Relaxed structures from a DFT study of these cases:
- tricarbonyl(trimethylenemethane)ruthenium adsorbed on a full inhibitor layer of (dimethylamino)trimethylsilane (bound by SiMe3(NMe2) → SiC3H9* + C2H6N*; 1.3 per nm²) on bare C54-TiSi2(001)
- the reaction Ru(tmm)(CO)3 → Ru(tmm)(CO)2* + CO* (Ru(tmm)(CO)3 = tricarbonyl(trimethylenemethane)ruthenium) at a full inhibitor layer of (dimethylamino)trimethylsilane (bound by SiMe3(NMe2) → SiC3H9* + C2H6N*; 1.3 per nm²) on bare C54-TiSi2(001)
- tricarbonyl(trimethylenemethane)ruthenium adsorbed on a full inhibitor layer of (dimethylamino)trimethylsilane (bound by SiMe3(NMe2) → SiC3H9* + C2H6N*; 1.3 per nm²), less one molecule per cell, on bare C54-TiSi2(001)

They can include metastable forms and reference structures, such as a clean host or a free molecule. Learned potentials proposed many of the starting structures, and made any amorphous part.

A slab (C17H36N2O3RuSi66Ti32), relaxed in r2SCAN+rVV10 with the first 48 atoms held:
157
Lattice="12.5473 0 0 -1.763 12.492 0 0 0 27.5" pbc="T T F"
Si 4.962 0.254 6
Ti 2.242 0.781 6
Si 12.07 1.307 6
Si 9.447 1.816 6
Ti 6.727 2.342 6
Si 4.008 2.869 6
Si 1.384 3.377 6
Ti 11.212 3.904 6
Si 8.493 4.43 6
Si 5.869 4.939 6
Ti 3.15 5.465 6
Si 0.43 5.992 6
Si 10.354 6.5 6
Ti 7.634 7.027 6
Si 4.915 7.553 6
Si 2.292 8.062 6
Ti -0.428 8.588 6
Si 9.4 9.115 6
Si 6.776 9.623 6
Ti 4.057 10.15 6
Si 1.338 10.676 6
Si -1.286 11.184 6
Ti 8.542 11.711 6
Si 5.822 12.238 6
Ti 0 0 8.127
Si 9.828 0.527 8.127
Si 7.204 1.035 8.127
Ti 4.485 1.562 8.127
Si 1.765 2.088 8.127
Si 11.689 2.596 8.127
Ti 8.97 3.123 8.127
Si 6.25 3.65 8.127
Si 3.627 4.158 8.127
Ti 0.907 4.684 8.127
Si 10.735 5.211 8.127
Si 8.112 5.719 8.127
Ti 5.392 6.246 8.127
Si 2.673 6.773 8.127
Si 0.049 7.281 8.127
Ti 9.877 7.808 8.127
Si 7.158 8.334 8.127
Si 4.534 8.842 8.127
Ti 1.815 9.369 8.127
Si -0.905 9.896 8.127
Si 9.019 10.404 8.127
Ti 6.299 10.931 8.127
Si 3.58 11.457 8.127
Si 0.956 11.965 8.127
Ti 6.278 -0.001 10.231
Ti 11.662 6.233 10.207
Si 0.945 8.271 10.224
Si 7.189 12.053 10.233
Si 3.573 0.495 10.252
Si 0.913 1.057 10.291
Ti 10.78 1.566 10.342
Si 8.028 2.098 10.289
Si 5.428 2.561 10.307
Ti 2.702 3.131 10.26
Si -0.013 3.668 10.302
Si 9.914 4.122 10.27
Ti 7.174 4.69 10.301
Si 4.469 5.193 10.306
Si 1.843 5.728 10.271
Si 8.956 6.747 10.26
Si 6.328 7.257 10.289
Si 10.809 8.832 10.29
Si 5.362 9.944 10.261
Si 2.714 10.413 10.254
Si 9.842 11.466 10.285
Ti 3.641 7.787 10.35
Ti 8.082 9.348 10.408
Ti 0.001 10.962 10.351
Si 0.406 9.402 12.216
Si 3.173 1.715 12.273
Si 2.257 4.563 12.338
Si 11.161 7.458 12.31
Ti 5.836 8.643 12.302
Si 3.065 9.232 12.31
Si 7.535 10.936 12.268
Si 11.407 0.158 12.396
Si 5.721 1.147 12.407
Ti 0.508 2.387 12.448
Si 7.72 3.375 12.381
Ti 4.939 3.839 12.448
Si -0.447 4.993 12.371
Ti 9.459 5.438 12.361
Si 4.895 11.194 12.411
Ti 8.437 0.808 12.47
Si 10.357 2.824 12.532
Si 6.69 6.106 12.475
Ti 1.363 7.043 12.469
Ti 10.218 10.093 12.453
Ti 2.167 11.648 12.476
Si 4.077 6.441 12.611
Si 8.64 7.879 12.6
Si -0.377 12.389 12.62
N 9.083 8.859 14.181
N 0.565 11.856 14.191
H 7.151 9.756 14.308
H 1.383 2.61 14.437
H 0.723 7.735 14.405
H -0.393 9.965 14.375
O 4.968 3.361 14.624
O 8.285 0.977 14.742
H 3.107 1.28 14.679
H 10.856 7.81 14.722
Si 11.263 2.485 14.763
Si 3.296 7.068 14.812
C 7.936 9.348 14.957
C 0.02 10.761 15.002
C 0.546 2.979 15.06
H 0.642 4.063 15.093
C 1.396 7.192 15.098
H 10.588 0.074 15.224
C 2.761 0.37 15.17
C 9.956 8.22 15.181
H 3.63 9.557 15.15
H 10.689 4.848 15.276
H 0.956 6.213 15.294
C 5.433 2.816 15.533
H 5.118 8.665 15.457
C 7.7 1.42 15.636
H 9.292 3.799 15.552
H 7.505 8.534 15.557
C 4.031 8.636 15.577
H 8.23 10.158 15.635
H 0.803 10.313 15.625
C 10.374 3.88 15.68
H 9.434 7.4 15.694
H -0.781 11.129 15.659
C 11.05 0.889 15.78
H 3.233 4.767 15.81
H 1.823 12.457 15.76
H 1.947 0.627 15.86
H 10.251 8.958 15.936
H 1.305 7.788 16.013
H 12.033 0.542 16.109
H 0.781 2.576 16.051
H 4.8 5.544 16.091
C 3.722 5.711 16.053
H 10.443 1.078 16.672
H 3.825 8.636 16.653
H 10.611 3.864 16.75
Ru 6.47 2.05 16.937
H 3.386 6.032 17.045
C 5.702 0.319 17.204
H 6.666 4.885 17.296
H 8.35 4.155 17.411
O 3.522 11.774 17.452
C 7.289 4.048 17.588
H 4.775 3.802 18.435
C 6.847 3.195 18.643
H 8.718 2.097 18.685
C 5.437 2.991 18.714
C 7.649 2.027 18.847
H 5.044 2.265 19.415
H 7.319 1.282 19.56

A slab (C17H36N2O3RuSi66Ti32), relaxed in r2SCAN+rVV10 with the first 48 atoms held:
157
Lattice="12.5473 0 0 -1.763 12.492 0 0 0 27.5" pbc="T T F"
Si 4.962 0.254 6
Ti 2.242 0.781 6
Si 12.07 1.307 6
Si 9.447 1.816 6
Ti 6.727 2.342 6
Si 4.008 2.869 6
Si 1.384 3.377 6
Ti 11.212 3.904 6
Si 8.493 4.43 6
Si 5.869 4.939 6
Ti 3.15 5.465 6
Si 0.43 5.992 6
Si 10.354 6.5 6
Ti 7.634 7.027 6
Si 4.915 7.553 6
Si 2.292 8.062 6
Ti -0.428 8.588 6
Si 9.4 9.115 6
Si 6.776 9.623 6
Ti 4.057 10.15 6
Si 1.338 10.676 6
Si -1.286 11.184 6
Ti 8.542 11.711 6
Si 5.822 12.238 6
Ti 0 0 8.127
Si 9.828 0.527 8.127
Si 7.204 1.035 8.127
Ti 4.485 1.562 8.127
Si 1.765 2.088 8.127
Si 11.689 2.596 8.127
Ti 8.97 3.123 8.127
Si 6.25 3.65 8.127
Si 3.627 4.158 8.127
Ti 0.907 4.684 8.127
Si 10.735 5.211 8.127
Si 8.112 5.719 8.127
Ti 5.392 6.246 8.127
Si 2.673 6.773 8.127
Si 0.049 7.281 8.127
Ti 9.877 7.808 8.127
Si 7.158 8.334 8.127
Si 4.534 8.842 8.127
Ti 1.815 9.369 8.127
Si -0.905 9.896 8.127
Si 9.019 10.404 8.127
Ti 6.299 10.931 8.127
Si 3.58 11.457 8.127
Si 0.956 11.965 8.127
Ti 6.267 0.003 10.23
Ti 2.702 3.127 10.231
Ti 11.665 6.226 10.21
Si 8.947 6.767 10.249
Si 0.955 8.253 10.231
Si 7.192 12.028 10.216
Si 3.551 0.545 10.292
Si 0.921 1.062 10.279
Si 8.014 2.091 10.252
Si 5.418 2.559 10.317
Si -0.015 3.664 10.285
Si 9.909 4.14 10.254
Ti 7.174 4.695 10.33
Si 4.467 5.186 10.304
Si 1.87 5.677 10.324
Si 6.306 7.283 10.283
Ti 3.629 7.783 10.35
Si 10.818 8.832 10.282
Si 5.351 9.953 10.26
Si 2.705 10.423 10.257
Si 9.857 11.461 10.284
Ti 10.77 1.568 10.377
Ti 8.085 9.348 10.396
Ti 0.012 10.962 10.374
Si 0.433 9.371 12.24
Si 3.155 1.873 12.346
Si 7.764 3.278 12.347
Ti 9.402 5.455 12.328
Si 11.136 7.458 12.297
Ti 5.798 8.663 12.313
Si 3.051 9.239 12.317
Si 7.559 10.925 12.257
Si 11.434 0.105 12.398
Ti 8.457 0.784 12.386
Si 5.761 1.135 12.447
Ti 0.488 2.39 12.422
Si 2.324 4.358 12.447
Si -0.463 4.943 12.354
Ti 10.24 10.077 12.449
Si 4.903 11.239 12.424
Si 10.293 2.949 12.536
Ti 5.001 3.849 12.465
Si 6.656 6.198 12.457
Ti 1.374 6.997 12.486
Ti 2.17 11.664 12.481
Si 4.033 6.414 12.573
Si 8.622 7.907 12.601
Si -0.332 12.458 12.611
N 9.077 8.873 14.18
N 0.581 11.907 14.196
H 7.162 9.81 14.32
H 0.471 6.776 14.362
H -0.426 10.042 14.371
O 5.333 3.469 14.644
H 3.145 1.325 14.697
H 10.837 7.802 14.711
Si 10.627 2.652 14.841
H 0.633 2.862 14.793
Si 3.156 7.053 14.774
H 9.761 0.321 15.045
C 7.946 9.393 14.962
C -0.028 10.845 15
C 1.25 7.168 15.058
C 2.84 0.393 15.178
H 0.09 1.201 15.164
C 9.949 8.23 15.177
H 3.452 9.536 15.186
C -0.129 2.258 15.321
H 10.853 5.082 15.284
H 0.964 8.191 15.301
H 8.475 1.502 15.387
H 9.159 4.588 15.436
C 9.538 1.274 15.539
H 4.94 8.653 15.511
H 3.218 4.705 15.629
C 3.849 8.608 15.599
H 7.504 8.593 15.573
H 8.265 10.201 15.629
H -0.851 11.245 15.611
C 5.484 3.063 15.715
C 10.192 4.295 15.662
H 9.421 7.424 15.705
H 0.71 10.396 15.675
H 1.945 12.467 15.7
H 2.074 0.628 15.925
C 3.639 5.662 15.944
H 1.074 6.536 15.934
H 10.268 8.97 15.92
H 4.722 5.565 16.002
H 0.047 2.481 16.38
H 9.687 1.121 16.613
H 10.308 4.256 16.75
H 3.614 8.575 16.669
H 3.264 5.894 16.946
O 4.486 12.006 16.863
C 5.979 0.603 17.082
H 8.138 3.736 17.367
Ru 5.605 2.436 17.508
C 3.717 2.314 17.772
H 6.224 5.193 17.882
O 2.595 2.289 18.001
C 7.713 2.994 18.029
H 8.341 2.143 18.258
C 5.837 4.418 18.532
C 6.725 3.393 18.981
H 4.991 4.692 19.149
C 6.107 2.32 19.693
H 6.705 1.457 19.958
H 5.27 2.539 20.345

A slab (C10H30N2Si66Ti32), relaxed in r2SCAN+rVV10 with the first 48 atoms held:
140
Lattice="12.5473 0 0 -1.763 12.492 0 0 0 25" pbc="T T F"
Si 4.962 0.254 6
Ti 2.242 0.781 6
Si 12.07 1.307 6
Si 9.447 1.816 6
Ti 6.727 2.342 6
Si 4.008 2.869 6
Si 1.384 3.377 6
Ti 11.212 3.904 6
Si 8.493 4.43 6
Si 5.869 4.939 6
Ti 3.15 5.465 6
Si 0.43 5.992 6
Si 10.354 6.5 6
Ti 7.634 7.027 6
Si 4.915 7.553 6
Si 2.292 8.062 6
Ti -0.428 8.588 6
Si 9.4 9.115 6
Si 6.776 9.623 6
Ti 4.057 10.15 6
Si 1.338 10.676 6
Si -1.286 11.184 6
Ti 8.542 11.711 6
Si 5.822 12.238 6
Ti 0 0 8.127
Si 9.828 0.527 8.127
Si 7.204 1.035 8.127
Ti 4.485 1.562 8.127
Si 1.765 2.088 8.127
Si 11.689 2.596 8.127
Ti 8.97 3.123 8.127
Si 6.25 3.65 8.127
Si 3.627 4.158 8.127
Ti 0.907 4.684 8.127
Si 10.735 5.211 8.127
Si 8.112 5.719 8.127
Ti 5.392 6.246 8.127
Si 2.673 6.773 8.127
Si 0.049 7.281 8.127
Ti 9.877 7.808 8.127
Si 7.158 8.334 8.127
Si 4.534 8.842 8.127
Ti 1.815 9.369 8.127
Si -0.905 9.896 8.127
Si 9.019 10.404 8.127
Ti 6.299 10.931 8.127
Si 3.58 11.457 8.127
Si 0.956 11.965 8.127
Ti 6.263 0.01 10.239
Ti 2.701 3.122 10.218
Ti -0.877 6.221 10.218
Si 0.95 8.254 10.233
Si 7.183 12.049 10.227
Si 3.548 0.546 10.297
Si 0.925 1.053 10.264
Si 8.022 2.092 10.276
Si 5.428 2.549 10.295
Si -0.022 3.671 10.274
Si 9.9 4.143 10.26
Ti 7.169 4.701 10.298
Si 4.462 5.192 10.285
Si 1.865 5.678 10.318
Si 8.949 6.768 10.252
Si 6.324 7.277 10.287
Si 10.817 8.821 10.287
Si 5.356 9.957 10.266
Si 2.702 10.42 10.266
Si 9.852 11.459 10.281
Ti 10.774 1.571 10.385
Ti 3.629 7.787 10.367
Ti 8.086 9.35 10.395
Ti 0.013 10.96 10.385
Si 0.453 9.366 12.249
Si 7.73 3.345 12.344
Ti 9.398 5.463 12.34
Si 11.15 7.441 12.312
Ti 5.817 8.658 12.311
Si 3.073 9.26 12.338
Si 7.584 10.939 12.251
Si 11.477 0.102 12.4
Si 5.73 1.178 12.444
Si 3.155 1.898 12.354
Ti 0.494 2.388 12.371
Ti 5.002 3.858 12.391
Si 2.323 4.339 12.416
Si -0.475 4.934 12.387
Si 4.917 11.239 12.419
Ti 8.448 0.801 12.453
Si 6.647 6.132 12.46
Ti 1.352 6.975 12.478
Ti 10.252 10.073 12.451
Ti 2.172 11.667 12.494
Si 10.339 2.987 12.554
Si 4.1 6.402 12.569
Si 8.627 7.914 12.605
Si -0.313 12.479 12.628
N 9.127 8.894 14.176
N 0.591 11.931 14.209
H 7.228 9.861 14.339
H -0.437 10.076 14.356
H 9.29 0.183 14.669
H 3.182 1.337 14.712
H 0.98 6.159 14.663
H 10.859 7.766 14.71
H 1.229 7.943 14.695
H 7.97 1.412 14.753
Si 3.48 6.735 14.835
Si 10.246 2.516 14.862
C 8.036 9.476 14.971
C -0.012 10.855 15
C 8.971 1.133 15.127
C 1.601 6.977 15.07
C 2.797 0.441 15.197
C 9.986 8.228 15.173
H 12.184 1.012 15.344
H 8.679 4.403 15.34
H 3.999 9.149 15.304
H 3.401 4.295 15.365
H 0.117 2.712 15.472
H 10.364 4.871 15.63
H 5.401 8.112 15.602
H 7.612 8.723 15.647
H 8.396 10.316 15.577
H 0.735 10.37 15.64
H -0.814 11.248 15.641
C 11.862 1.997 15.69
C 9.636 4.063 15.747
H 5.004 4.974 15.704
H 9.43 7.447 15.709
C 4.314 8.183 15.706
H 3.597 0.017 15.814
C 3.928 5.164 15.771
H 1.973 0.736 15.857
H 10.331 8.962 15.91
H 1.371 6.98 16.14
H 8.814 0.903 16.186
H 11.753 1.959 16.78
H 9.502 3.886 16.819
H 3.669 5.254 16.831
H 4.089 8.168 16.778

A slab (C17H36N2O3RuSi66Ti32), relaxed in r2SCAN+rVV10 with the first 48 atoms held:
157
Lattice="12.5473 0 0 -1.763 12.492 0 0 0 27.5" pbc="T T F"
Si 4.962 0.254 6
Ti 2.242 0.781 6
Si 12.07 1.307 6
Si 9.447 1.816 6
Ti 6.727 2.342 6
Si 4.008 2.869 6
Si 1.384 3.377 6
Ti 11.212 3.904 6
Si 8.493 4.43 6
Si 5.869 4.939 6
Ti 3.15 5.465 6
Si 0.43 5.992 6
Si 10.354 6.5 6
Ti 7.634 7.027 6
Si 4.915 7.553 6
Si 2.292 8.062 6
Ti -0.428 8.588 6
Si 9.4 9.115 6
Si 6.776 9.623 6
Ti 4.057 10.15 6
Si 1.338 10.676 6
Si -1.286 11.184 6
Ti 8.542 11.711 6
Si 5.822 12.238 6
Ti 0 0 8.127
Si 9.828 0.527 8.127
Si 7.204 1.035 8.127
Ti 4.485 1.562 8.127
Si 1.765 2.088 8.127
Si 11.689 2.596 8.127
Ti 8.97 3.123 8.127
Si 6.25 3.65 8.127
Si 3.627 4.158 8.127
Ti 0.907 4.684 8.127
Si 10.735 5.211 8.127
Si 8.112 5.719 8.127
Ti 5.392 6.246 8.127
Si 2.673 6.773 8.127
Si 0.049 7.281 8.127
Ti 9.877 7.808 8.127
Si 7.158 8.334 8.127
Si 4.534 8.842 8.127
Ti 1.815 9.369 8.127
Si -0.905 9.896 8.127
Si 9.019 10.404 8.127
Ti 6.299 10.931 8.127
Si 3.58 11.457 8.127
Si 0.956 11.965 8.127
Si 3.567 0.474 10.22
Ti -0.863 6.225 10.204
Si 6.302 7.298 10.231
Si 0.961 8.248 10.203
Si 5.373 9.937 10.249
Si 7.173 12.063 10.236
Ti 6.259 0.002 10.273
Si 0.888 1.046 10.275
Si 8.029 2.098 10.333
Si 5.435 2.567 10.341
Ti 2.69 3.124 10.269
Si 0 3.656 10.289
Si 9.952 4.112 10.273
Si 4.473 5.202 10.322
Si 1.842 5.726 10.259
Si 8.973 6.748 10.25
Ti 3.638 7.783 10.338
Si 10.822 8.837 10.265
Si 2.714 10.395 10.254
Ti 0.001 10.945 10.32
Si 9.831 11.479 10.275
Ti 10.782 1.569 10.35
Ti 7.196 4.671 10.38
Ti 8.102 9.348 10.367
Si 3.125 1.621 12.233
Si 0.43 9.393 12.16
Si 7.585 10.904 12.24
Si 2.301 4.602 12.313
Si -0.419 4.926 12.346
Si 6.751 6.264 12.318
Si 11.163 7.492 12.268
Ti 5.855 8.649 12.316
Si 3.089 9.215 12.315
Si 11.365 0.147 12.401
Ti 0.522 2.351 12.427
Ti 9.469 5.473 12.375
Ti 10.252 10.103 12.425
Si 4.949 11.133 12.376
Ti 2.117 11.61 12.435
Ti 8.373 0.741 12.541
Si 5.575 1.195 12.479
Ti 5.002 3.897 12.501
Ti 1.35 7.042 12.468
Si 10.418 2.862 12.598
Si 4.072 6.49 12.643
Si 8.69 7.938 12.564
Si -0.44 12.34 12.572
Si 7.91 3.485 12.659
H 5.405 4.954 14.122
N 9.13 8.897 14.136
N 0.472 11.728 14.108
H 1.591 2.322 14.234
H -0.648 9.926 14.236
Ru 6.542 2.321 14.314
C 8.477 4.84 14.331
H 0.648 7.874 14.3
H 7.178 9.746 14.265
H 9.169 5.725 14.397
C 6.284 12.309 14.365
H 3.202 1.035 14.646
H 10.915 7.863 14.679
Si 11.474 2.509 14.833
H 9.021 4.024 14.801
C 6.033 4.328 14.84
Si 3.141 6.97 14.846
C 0.833 2.753 14.919
C 7.998 9.419 14.917
C -0.153 10.658 14.883
H 1.054 3.814 15.018
C 1.229 7.216 14.975
C 2.857 0.112 15.102
H 0.703 6.265 15.08
C 10.035 8.311 15.141
C 7.259 5.128 15.151
H 3.693 9.412 15.209
H 11.919 0.146 15.409
O 6.168 11.721 15.366
H 11.18 4.908 15.519
H 0.594 10.104 15.463
H 8.287 10.296 15.503
H 1.962 12.103 15.545
H 10.198 0.473 15.62
C 5.295 1.839 15.646
H 3.197 4.553 15.61
H 7.609 8.647 15.591
H -0.896 11.067 15.579
C 7.802 2.167 15.718
H 5.398 4.319 15.72
H 9.528 7.537 15.723
H 5.018 8.355 15.699
C 3.928 8.46 15.69
C 11.195 0.888 15.753
H 10.358 9.089 15.839
H 2.169 0.357 15.919
H 1.085 2.264 15.865
H 1.14 7.742 15.932
C 11.079 3.938 16.014
C 3.263 5.539 16.072
C 7.297 5.926 16.23
H 10.098 3.877 16.48
O 4.646 1.768 16.602
H 4.19 5.586 16.642
H 8.21 6.402 16.564
O 8.456 2.071 16.665
H 3.6 8.513 16.734
H 11.346 1.058 16.824
H 11.828 3.889 16.811
H 2.436 5.63 16.784
H 6.421 6.07 16.853

A slab (C17H36N2O3RuSi66Ti32), relaxed in r2SCAN+rVV10 with the first 48 atoms held:
157
Lattice="12.5473 0 0 -1.763 12.492 0 0 0 27.5" pbc="T T F"
Si 4.962 0.254 6
Ti 2.242 0.781 6
Si 12.07 1.307 6
Si 9.447 1.816 6
Ti 6.727 2.342 6
Si 4.008 2.869 6
Si 1.384 3.377 6
Ti 11.212 3.904 6
Si 8.493 4.43 6
Si 5.869 4.939 6
Ti 3.15 5.465 6
Si 0.43 5.992 6
Si 10.354 6.5 6
Ti 7.634 7.027 6
Si 4.915 7.553 6
Si 2.292 8.062 6
Ti -0.428 8.588 6
Si 9.4 9.115 6
Si 6.776 9.623 6
Ti 4.057 10.15 6
Si 1.338 10.676 6
Si -1.286 11.184 6
Ti 8.542 11.711 6
Si 5.822 12.238 6
Ti 0 0 8.127
Si 9.828 0.527 8.127
Si 7.204 1.035 8.127
Ti 4.485 1.562 8.127
Si 1.765 2.088 8.127
Si 11.689 2.596 8.127
Ti 8.97 3.123 8.127
Si 6.25 3.65 8.127
Si 3.627 4.158 8.127
Ti 0.907 4.684 8.127
Si 10.735 5.211 8.127
Si 8.112 5.719 8.127
Ti 5.392 6.246 8.127
Si 2.673 6.773 8.127
Si 0.049 7.281 8.127
Ti 9.877 7.808 8.127
Si 7.158 8.334 8.127
Si 4.534 8.842 8.127
Ti 1.815 9.369 8.127
Si -0.905 9.896 8.127
Si 9.019 10.404 8.127
Ti 6.299 10.931 8.127
Si 3.58 11.457 8.127
Si 0.956 11.965 8.127
Ti 6.259 0.022 10.212
Si 1.865 5.716 10.235
Ti -0.874 6.228 10.193
Si 0.914 8.283 10.21
Si 3.564 0.499 10.25
Si 0.897 1.045 10.283
Si 8.04 2.091 10.265
Si 5.408 2.605 10.267
Ti 2.686 3.13 10.264
Si -0.031 3.674 10.289
Si 9.906 4.14 10.265
Ti 7.201 4.668 10.316
Si 4.464 5.208 10.347
Si 8.969 6.776 10.262
Si 6.311 7.306 10.267
Si 10.836 8.821 10.276
Si 5.425 9.878 10.295
Si 2.719 10.401 10.301
Si 9.857 11.444 10.28
Si 7.221 11.983 10.259
Ti 10.78 1.569 10.356
Ti 3.627 7.786 10.377
Ti 8.12 9.329 10.374
Ti 0.013 10.945 10.362
Si 0.539 9.401 12.249
Si 4.824 11.239 12.21
Si 5.691 1.334 12.302
Si 3.082 1.685 12.264
Si 2.118 4.546 12.316
Ti 9.424 5.468 12.344
Si 6.767 6.196 12.324
Si 11.215 7.452 12.295
Si 7.673 10.774 12.329
Si 11.345 0.103 12.396
Ti 0.429 2.37 12.42
Si 7.731 3.23 12.39
Si -0.487 5.01 12.376
Ti 1.376 6.998 12.358
Si 3.018 9.167 12.441
Ti 8.439 0.702 12.464
Si 10.309 2.902 12.548
Ti 4.898 3.788 12.472
Ti 5.808 8.582 12.491
Ti 10.352 10.082 12.477
Ti 2.186 11.699 12.523
Si 4.135 6.267 12.606
Si -0.423 12.387 12.579
Si 8.713 7.994 12.662
C 6.214 11.334 13.505
N 9.394 8.905 14.243
H -0.607 9.915 14.223
N 0.319 11.84 14.205
O 6.572 12.454 14.237
H 4.81 2.655 14.336
H 6.585 8.659 14.445
Ru 4.291 10.311 14.385
H 1.115 2.664 14.488
H 10.801 7.334 14.635
H 7.972 10.464 14.665
Si 11.016 2.695 14.841
Si 4.616 5.278 14.837
H 5.159 7.617 14.776
H 2.833 1.213 14.861
C 5.558 8.623 14.882
C -0.457 10.793 14.87
C 3.673 12.079 14.878
C 4.351 3.409 15.007
C 0.318 3.101 15.121
H 3.289 3.185 15.086
H 0.47 4.18 15.104
H 6.967 4.647 15.133
H 10.235 5.069 15.075
C 10.151 8.032 15.164
C 8.643 9.779 15.172
H -1.431 11.187 15.19
C 2.3 0.351 15.252
C 2.849 9.487 15.28
H 6.866 6.384 15.43
H 11.152 0.29 15.504
H 2.298 5.837 15.511
O 5.305 0.502 15.573
C 10.114 4.142 15.648
C 6.352 5.435 15.575
H 1.345 0.676 15.682
H 9.048 3.917 15.731
H 9.462 7.454 15.791
H 10.775 8.641 15.825
H 0.062 10.412 15.751
H 9.35 10.379 15.753
H 9.585 0.96 15.924
C 10.652 1.181 15.888
O 1.968 9.021 15.854
H 8.068 9.186 15.89
H 4.83 3.174 15.963
C 3.281 5.948 15.978
H 6.196 11.167 16.027
H 0.566 2.729 16.121
H 1.137 12.411 16.056
H 3.427 6.995 16.233
C 5.597 9.082 16.312
C 5.348 10.531 16.272
H 10.503 4.331 16.654
H 6.291 5.24 16.651
H 11.011 1.366 16.906
H 3.281 5.371 16.909
H 4.789 10.93 17.117
H 5.615 7.226 17.345
C 5.559 8.303 17.401
H 5.448 8.751 18.382

A slab (C12H21NO3RuSi65Ti32), relaxed in r2SCAN+rVV10 with the first 48 atoms held:
135
Lattice="12.5473 0 0 -1.763 12.492 0 0 0 25" pbc="T T F"
Si 4.962 0.254 6
Ti 2.242 0.781 6
Si 12.07 1.307 6
Si 9.447 1.816 6
Ti 6.727 2.342 6
Si 4.008 2.869 6
Si 1.384 3.377 6
Ti 11.212 3.904 6
Si 8.493 4.43 6
Si 5.869 4.939 6
Ti 3.15 5.465 6
Si 0.43 5.992 6
Si 10.354 6.5 6
Ti 7.634 7.027 6
Si 4.915 7.553 6
Si 2.292 8.062 6
Ti -0.428 8.588 6
Si 9.4 9.115 6
Si 6.776 9.623 6
Ti 4.057 10.15 6
Si 1.338 10.676 6
Si -1.286 11.184 6
Ti 8.542 11.711 6
Si 5.822 12.238 6
Ti 0 0 8.127
Si 9.828 0.527 8.127
Si 7.204 1.035 8.127
Ti 4.485 1.562 8.127
Si 1.765 2.088 8.127
Si 11.689 2.596 8.127
Ti 8.97 3.123 8.127
Si 6.25 3.65 8.127
Si 3.627 4.158 8.127
Ti 0.907 4.684 8.127
Si 10.735 5.211 8.127
Si 8.112 5.719 8.127
Ti 5.392 6.246 8.127
Si 2.673 6.773 8.127
Si 0.049 7.281 8.127
Ti 9.877 7.808 8.127
Si 7.158 8.334 8.127
Si 4.534 8.842 8.127
Ti 1.815 9.369 8.127
Si -0.905 9.896 8.127
Si 9.019 10.404 8.127
Ti 6.299 10.931 8.127
Si 3.58 11.457 8.127
Si 0.956 11.965 8.127
Ti 6.274 0.006 10.232
Si 3.566 0.506 10.246
Ti 11.665 6.23 10.243
Si 10.806 8.875 10.248
Ti 0.045 10.921 10.225
Si 7.198 12.013 10.213
Si 0.929 0.989 10.308
Ti 10.768 1.569 10.331
Si 8.028 2.109 10.271
Si 5.433 2.568 10.278
Ti 2.696 3.111 10.317
Si -0.006 3.609 10.277
Si 9.9 4.149 10.256
Ti 7.199 4.69 10.289
Si 4.46 5.228 10.276
Si 8.959 6.802 10.258
Si 6.309 7.298 10.289
Si 0.87 8.356 10.313
Si 5.351 9.917 10.302
Si 2.764 10.383 10.284
Si 9.869 11.43 10.266
Si 1.86 5.703 10.377
Ti 3.579 7.788 10.367
Ti 8.082 9.355 10.384
Si 11.129 7.604 12.232
Si 11.271 0.103 12.332
Si 3.192 1.665 12.324
Si -0.508 4.787 12.341
Ti 9.461 5.496 12.332
Si 7.516 10.906 12.268
Ti 8.463 0.783 12.372
Si 5.778 1.255 12.405
Si 7.754 3.349 12.375
Ti 4.982 3.924 12.449
Si 6.717 6.12 12.39
Si 0.419 9.691 12.397
Si 4.889 11.229 12.391
Ti 2.244 11.692 12.401
Si -0.466 12.12 12.414
Ti 0.417 2.262 12.457
Si 10.28 2.913 12.527
Si 1.946 4.427 12.485
Ti 1.242 7.082 12.544
Ti 5.848 8.632 12.488
Si 3.155 9.18 12.536
Ti 10.276 10.109 12.496
Si 4.177 6.511 12.592
Si 8.664 7.975 12.632
C 3.382 4.937 13.633
C 4.19 8.308 13.946
O 4.135 3.904 14.139
N 9.192 8.942 14.195
O 5.322 8.811 14.38
H 0.241 6.443 14.535
H 7.454 10.167 14.461
H 0.909 2.553 14.583
H 10.79 7.604 14.645
H 0.665 8.212 14.734
Si 10.829 2.502 14.801
C 0.999 7.179 14.845
Ru 3.248 6.685 14.871
C 8.194 9.619 15.046
H 9.962 0.168 15.134
H 0.28 0.979 15.158
C 0.102 2.054 15.166
C 10.051 8.22 15.155
H 8.69 1.382 15.392
H 11.115 4.922 15.373
H 9.419 4.422 15.53
C 9.751 1.153 15.556
C 10.456 4.113 15.7
C 4.87 6.265 15.671
H 7.647 8.894 15.656
H 8.698 10.332 15.707
H 9.446 7.57 15.799
H 10.584 8.934 15.79
H 1.378 4.756 15.872
C 1.612 6.887 16.135
H 0.323 2.42 16.175
O 5.864 6.032 16.202
H 2.286 8.934 16.349
C 1.948 5.533 16.366
H 9.892 1.087 16.639
C 2.484 7.903 16.615
H 10.591 3.991 16.779
H 2.484 5.255 17.265
H 3.045 7.736 17.526
